Relaxed crystal structures

LaAlN (P4/nmm), relaxed in r2SCAN+rVV10:
{"group": "P4/nmm", "origin": 2, "cell": {"a": 3.776, "c": 7.6}, "sites": [["La", "2c", 0.25, 0.25, 0.6617], ["Al", "2c", 0.25, 0.25, 0.0771], ["N", "2c", 0.25, 0.25, 0.3261]]}

LaAlN2 (Pmmn), relaxed in r2SCAN+rVV10:
{"group": "Pmmn", "origin": 2, "cell": {"a": 3.942, "b": 3.553, "c": 7.482}, "sites": [["La", "2a", 0.25, 0.25, 0.6725], ["Al", "2a", 0.25, 0.25, 0.0822], ["N", "2a", 0.25, 0.25, 0.3446], ["N", "2b", 0.25, 0.75, 0.9599]]}

AcAlN2 (Pmmn), relaxed in r2SCAN:
{"group": "Pmmn", "origin": 2, "cell": {"a": 3.965, "b": 3.744, "c": 7.64}, "sites": [["Ac", "2a", 0.25, 0.25, 0.6795], ["Al", "2a", 0.25, 0.25, 0.0812], ["N", "2a", 0.25, 0.25, 0.3381], ["N", "2b", 0.25, 0.75, 0.9793]]}

Sc3Al2N2 (I4/mmm), relaxed in r2SCAN:
{"group": "I4/mmm", "cell": {"a": 3.199, "c": 19.561}, "sites": [["Sc", "2a", 0, 0, 0], ["Sc", "4e", 0, 0, 0.1942], ["Al", "4e", 0, 0, 0.4052], ["N", "4e", 0, 0, 0.3052]]}

Ti5Al3N3 (P3m1), relaxed in r2SCAN+rVV10:
{"group": "P3m1", "cell": {"a": 2.964, "c": 18.327}, "sites": [["Al", "1a", 0, 0, 0], ["Ti", "1b", "1/3", "2/3", 0.1217], ["N", "1c", "2/3", "1/3", 0.1842], ["Ti", "1a", 0, 0, 0.2525], ["N", "1b", "1/3", "2/3", 0.3202], ["Ti", "1c", "2/3", "1/3", 0.383], ["Al", "1a", 0, 0, 0.5047], ["Ti", "1c", "2/3", "1/3", 0.6266], ["N", "1b", "1/3", "2/3", 0.6905], ["Ti", "1a", 0, 0, 0.7546], ["Al", "1c", "2/3", "1/3", 0.8758]]}
